Relaxed point defects in MoPd12 (Im-3)

Each is one defect in a periodic cell, named by the atoms that it adds and removes. Nearby atoms may have rearranged, and its site needn't be the most stable one. Unless it was free, the lattice is the bulk crystal's, which may come from another functional.

One interstitial C atom (CMoPd12), relaxed in r2SCAN with the lattice free:
14
Lattice="3.6687 3.7508 -3.7508 3.7508 3.6687 3.7508 3.7508 -3.7508 -3.6686" pbc="T T T"
Pd 7.411 1.372 -5.17
Pd 5.056 1.433 -3.751
Pd 5.126 -1.498 -3.666
Pd 5.985 3.742 -2.371
Pd 8.915 3.656 -2.3
Pd 7.496 1.302 -2.24
C 5.586 1.832 -1.841
Pd 2.256 0.007 -1.381
Pd 3.675 2.361 -1.442
Pd 5.187 -0.079 -1.311
Pd 6.045 5.161 -0.016
Pd 6.116 2.231 0.07
Pd 3.761 2.291 1.489
Mo 3.751 3.666 3.744

One interstitial F atom (FMo5Pd60), relaxed in r2SCAN with the lattice free:
66
Lattice="7.3997 0.0014 -7.3819 7.4002 -7.4586 -14.7619 -18.4986 18.6493 18.4518" pbc="T T T"
Pd 12.459 -6.02 -18.494
Pd 11.115 -5.115 -16.211
Pd 8.85 -5.362 -14.737
Pd 8.85 -2.108 -14.728
Pd 5.982 -3.733 -12.474
Pd 7.404 -1.342 -12.494
Pd 5.063 -1.46 -11.115
Pd 5.051 1.434 -11.09
Pd 5.972 -3.749 -9.753
Pd 7.4 -1.417 -9.673
Pd 3.711 -2.374 -8.826
Pd 5.12 -0.05 -8.786
Pd 2.296 0.043 -8.769
Pd 3.699 2.372 -8.827
Pd 1.356 2.318 -7.408
Pd 1.357 5.171 -7.403
Pd 5.1 -0.055 -6.039
Pd 2.296 0.042 -6.027
Pd 3.678 2.373 -5.963
Pd 0.001 1.396 -5.134
Pd -1.433 3.74 -5.1
Pd 1.42 3.737 -5.084
Pd 0.005 6.079 -5.138
Pd 2.347 1.424 -3.698
Mo 3.692 3.728 -3.711
Pd -2.337 6.028 -3.717
Pd -2.326 8.873 -3.726
Pd -1.474 3.731 -2.413
Pd 1.485 3.724 -2.403
Pd -0.002 1.305 -2.317
Pd 0.006 6.136 -2.309
Pd -3.703 5.11 -1.446
Pd -5.113 7.45 -1.373
Pd -2.275 7.497 -1.396
Pd -3.711 9.81 -1.447
F -0.001 3.724 -0.591
Pd -1.447 2.097 0.032
Pd -1.446 5.353 0.04
Pd -6.047 9.739 -0.011
Pd -5.127 7.46 1.339
Pd -2.302 7.511 1.348
Pd -3.729 5.105 1.419
Pd -3.714 9.837 1.395
Pd -7.391 8.8 2.247
Pd -8.812 11.131 2.285
Pd -5.988 11.187 2.3
Pd -5.051 6.037 3.683
Pd -5.054 8.915 3.657
Pd -8.798 11.141 5.028
Pd -5.958 11.194 5.016
Pd -7.38 8.843 5.092
Pd -7.364 13.536 5.098
Pd -11.1 12.533 5.948
Pd -9.669 14.911 5.977
Pd -8.762 12.632 7.338
Mo -7.398 7.519 7.369
Pd -8.767 9.767 7.357
Mo -7.398 14.904 7.358
Pd -9.671 14.897 8.7
Pd -11.107 12.557 8.774
Mo -11.088 11.195 11.045
Pd -12.447 13.468 11.039
Pd -12.446 16.317 11.043
Mo -11.098 18.577 11.045
Pd -14.769 16.264 12.485
Pd -16.158 17.181 14.722

One interstitial H atom (HMo5Pd60), relaxed in r2SCAN with the lattice free:
66
Lattice="7.3849 0.0001 -7.3884 -14.7699 -7.3944 7.3884 18.4622 18.4858 -18.4714" pbc="T T T"
Pd 20.805 17.056 -22.173
Pd 19.888 14.784 -20.818
Pd 17.112 13.359 -18.478
Pd 17.112 16.208 -18.477
Pd 13.354 11.086 -17.119
Pd 16.199 11.088 -17.121
Pd 14.776 13.427 -17.057
Pd 14.777 16.141 -17.058
Pd 11.084 9.727 -16.203
Pd 11.084 12.442 -16.204
Pd 12.506 14.783 -16.143
Pd 8.749 9.661 -14.784
Pd 13.42 9.661 -14.785
Pd 13.42 12.512 -14.787
Mo 14.778 14.786 -14.787
Pd 9.667 7.391 -13.429
Pd 12.503 7.387 -13.425
Pd 11.088 9.732 -13.358
Pd 11.088 12.442 -13.359
Pd 7.393 6.051 -12.521
Pd 7.391 8.752 -12.513
Pd 5.972 11.085 -12.443
Pd 8.814 11.088 -12.448
Pd 5.051 5.973 -11.09
Pd 9.733 5.971 -11.09
Pd 5.055 8.813 -11.089
Pd 9.726 8.814 -11.09
Mo 3.697 11.083 -11.086
Mo 11.074 11.087 -11.089
Pd 5.981 3.691 -9.737
Pd 8.802 3.69 -9.736
Pd 7.391 6.049 -9.661
Pd 7.391 8.751 -9.668
Pd 3.702 2.338 -8.82
Pd 3.703 5.048 -8.82
Pd 2.277 7.389 -8.755
Pd 5.117 7.39 -8.75
Pd 1.364 2.267 -7.397
Pd 6.034 2.266 -7.393
Pd 1.365 5.117 -7.397
Pd 6.035 5.116 -7.393
Mo 7.392 7.389 -7.395
Pd 2.281 -0.007 -6.041
Pd 5.121 -0.006 -6.035
Pd 3.696 2.335 -5.971
Pd 3.696 5.046 -5.971
Pd 0.007 -1.368 -5.122
Pd 0.007 1.334 -5.129
Pd -1.403 3.693 -5.054
Pd 1.417 3.692 -5.053
Pd -2.328 -1.431 -3.7
Pd -2.334 1.412 -3.7
Pd 2.347 1.41 -3.7
H 0.007 3.691 -3.701
Pd -1.416 -3.705 -2.342
Pd 0.007 -1.369 -2.277
Pd 0.006 1.332 -2.269
Pd -3.689 -5.059 -1.431
Pd -3.69 -2.349 -1.432
Pd -5.105 -0.004 -1.365
Pd -2.268 -0.008 -1.361
Pd -6.022 -5.129 -0.003
Pd -6.022 -2.278 -0.005
Pd -8.801 -3.705 2.331
Pd -9.713 -5.976 3.688
Mo -11.061 -3.704 3.688

One interstitial He atom (HeMo5Pd60), relaxed in r2SCAN with the lattice free:
66
Lattice="-7.365 -7.4079 -0.0019 -14.7295 -7.4066 7.4416 18.4101 18.5177 -18.6065" pbc="T T T"
Pd 14.722 16.175 -17.153
Pd 11.049 12.457 -16.299
Pd 12.481 14.791 -16.237
Pd 6.009 9.665 -14.881
Pd 8.727 9.681 -14.878
Pd 5.12 7.377 -13.509
Pd 11.047 12.458 -13.452
Pd 7.366 8.774 -12.605
Pd 5.935 11.112 -12.541
Pd 8.781 11.111 -12.532
Pd 2.331 5.979 -11.166
Pd 5.039 5.985 -11.165
Mo -3.681 3.699 -11.119
Pd 2.316 8.819 -11.119
Pd 5.058 8.824 -11.121
Pd -1.408 3.716 -9.804
Pd 1.425 3.713 -9.813
Pd 0.02 6.054 -9.722
Pd 7.387 8.775 -9.743
Pd -3.684 2.335 -8.866
Pd 3.682 5.056 -8.887
Pd 2.278 7.397 -8.797
Pd 5.111 7.394 -8.805
Pd -1.355 2.286 -7.488
Pd 1.387 2.291 -7.491
Mo -7.349 -0.003 -7.436
Pd -1.337 5.125 -7.445
Pd 1.371 5.131 -7.443
Pd -5.078 -0.001 -6.078
Pd -2.232 -0.002 -6.068
Pd -3.663 2.336 -6.004
Pd 3.714 5.068 -6.007
Pd 0.013 1.468 -5.308
Pd -7.344 -1.348 -5.158
Pd -1.416 3.734 -5.1
Pd 1.44 3.738 -5.096
Pd -5.006 -1.412 -3.728
Pd -2.297 -1.45 -3.723
Pd -5.024 1.43 -3.732
Pd -2.306 1.446 -3.729
Mo -3.678 3.707 -3.732
Pd -8.778 -3.681 -2.372
Pd -5.925 -3.679 -2.366
Pd -7.346 -1.347 -2.31
Pd 0.008 1.462 -2.14
Pd -11.019 -5.065 -1.457
Pd -3.648 -2.345 -1.443
Pd -5.072 0.001 -1.375
Pd -2.238 -0.001 -1.376
Pd -8.732 -5.125 0.037
Pd -5.995 -5.115 0.04
Pd -8.712 -2.292 -0.042
Pd -5.975 -2.283 -0.04
Mo -7.346 0.005 -0.049
Pd -12.468 -7.406 1.373
Pd -9.634 -7.409 1.372
Pd -11.059 -5.062 1.44
Pd -14.715 -8.869 2.138
Pd -8.782 -3.728 2.363
He -14.721 -7.407 3.719
Pd -12.41 -5.958 3.72
Pd -9.701 -5.995 3.725
Mo -11.036 -3.703 3.72
Pd -16.147 -11.145 5.092
Pd -14.72 -8.875 5.305
Pd -18.421 -12.476 6.004

One interstitial N atom (Mo5NPd60), relaxed in r2SCAN with the lattice free:
66
Lattice="-0.0076 -7.4104 -7.3929 -7.4256 7.4114 14.7772 -18.5821 18.5252 18.464" pbc="T T T"
Pd -1.451 -3.695 -2.342
Pd -3.732 -2.34 -1.424
Pd -4.755 -0.001 1.277
Pd -2.169 0.007 1.423
N -6.652 0.018 1.548
Pd -7.515 1.522 2.392
Pd -5.078 1.448 3.663
Pd -2.358 1.433 3.701
Mo -3.727 3.708 3.698
Pd -8.893 3.689 5.028
Pd -6.002 3.691 5.04
Pd -7.455 1.362 5.141
Pd -3.716 2.347 5.961
Pd -11.168 5.042 5.961
Pd -8.781 2.277 7.387
Pd -6.051 2.267 7.377
Pd -8.817 5.111 7.366
Pd -6.077 5.122 7.364
Pd -12.596 7.414 8.736
Pd -9.721 7.428 8.737
Pd -11.136 5.113 8.821
Pd -14.882 8.786 9.624
Pd -8.873 3.677 9.726
Pd -7.497 5.909 9.773
Pd -12.538 5.979 11.068
Pd -9.828 6 11.112
Pd -12.542 8.849 11.052
Pd -9.842 8.824 11.108
Pd -16.299 11.112 12.416
Pd -13.427 11.103 12.439
Pd -7.439 6.047 12.528
Pd -14.882 8.776 12.451
Pd -12.607 7.408 13.361
Pd -11.154 9.735 13.352
Pd -18.549 12.483 13.355
Pd -9.72 7.405 13.473
Pd -16.238 9.703 14.752
Pd -13.509 9.691 14.756
Pd -16.226 12.543 14.773
Pd -13.495 12.544 14.773
Mo -14.862 14.814 14.767
Pd -17.157 14.823 16.106
Pd -11.121 9.828 16.177
Pd -18.606 12.489 16.184
Pd -14.879 13.474 17.039
Pd -13.401 11.149 17.09
Pd -16.337 11.156 17.101
Pd -17.212 16.248 18.449
Pd -19.967 13.391 18.461
Pd -17.252 13.399 18.454
Pd -19.93 16.24 18.469
Pd -14.887 13.424 19.848
Pd -22.261 16.113 19.86
Pd -18.554 17.145 20.738
Pd -20.021 14.807 20.799
Pd -17.207 14.801 20.787
Mo -14.93 14.814 22.011
Pd -23.652 17.08 22.12
Pd -20.922 17.088 22.155
Pd -18.577 17.173 23.584
Pd -23.735 18.527 24.458
Pd -20.872 18.531 24.494
Mo -25.988 18.522 25.842
Mo -18.599 18.533 25.85
Pd -22.287 20.826 27.28
Pd -24.537 22.213 28.158

One interstitial Ni atom (Mo5NiPd60), relaxed in r2SCAN with the lattice free:
66
Lattice="7.4454 -0.0005 -7.3472 7.4523 -7.4792 -14.688 -18.6302 18.7135 18.3524" pbc="T T T"
Pd 12.573 -6.039 -18.412
Pd 11.187 -5.057 -16.089
Pd 8.835 -5.19 -14.68
Pd 8.867 -2.271 -14.747
Pd 7.587 -1.357 -12.464
Pd 6.097 -3.839 -12.422
Ni 5.459 1.9 -11.051
Mo 3.772 -3.771 -11.04
Pd 5.42 -1.732 -11.018
Pd 3.891 0.206 -11
Pd 7.584 -1.395 -9.579
Pd 3.788 2.303 -8.892
Pd 3.764 -2.326 -8.839
Pd 2.268 0.016 -8.779
Pd 5.249 -0.026 -8.72
Pd 1.414 2.299 -7.416
Mo 0.038 0.025 -7.34
Pd 1.405 5.257 -7.3
Pd 2.355 0.04 -6.063
Pd 5.215 -0.004 -6.002
Pd 3.769 2.405 -6.008
Pd 0.066 1.403 -5.087
Pd 1.475 3.691 -5.089
Pd -0.028 6.184 -5.1
Pd -1.36 3.864 -5.048
Pd 2.416 1.442 -3.701
Mo -3.681 3.771 -3.661
Pd -2.37 6.075 -3.661
Pd -2.38 8.922 -3.646
Pd 0.03 1.359 -2.29
Pd 1.441 3.671 -2.322
Pd -1.391 3.828 -2.27
Pd -0.04 6.139 -2.241
Pd -3.689 5.092 -1.352
Pd -3.685 9.863 -1.39
Pd -5.136 7.513 -1.327
Pd -2.302 7.477 -1.29
Pd -1.333 2.265 -0.049
Mo -7.419 7.542 -0.014
Pd -6.009 9.795 0.033
Pd -1.326 5.209 0.06
Pd -5.175 7.521 1.414
Pd -2.186 7.496 1.416
Pd -3.679 5.176 1.483
Pd -3.664 9.802 1.538
Pd -7.555 8.921 2.207
Pd -8.856 11.284 2.312
Pd -6.001 11.379 2.272
Pd -5.273 5.832 3.667
Pd -5.437 9.245 3.664
Mo -11.135 11.217 3.663
Pd -8.851 11.247 5.02
Pd -7.548 8.881 5.131
Pd -6.013 11.361 5.078
Pd -7.431 13.652 5.068
Pd -11.12 12.588 5.915
Pd -9.7 14.993 5.954
Pd -8.766 12.71 7.299
Pd -8.793 9.804 7.395
Pd -11.116 12.551 8.722
Pd -12.557 14.85 8.728
Pd -9.74 14.952 8.656
Pd -12.533 16.42 10.99
Pd -12.504 13.554 11.059
Pd -14.863 16.378 12.395
Pd -16.189 17.309 14.63
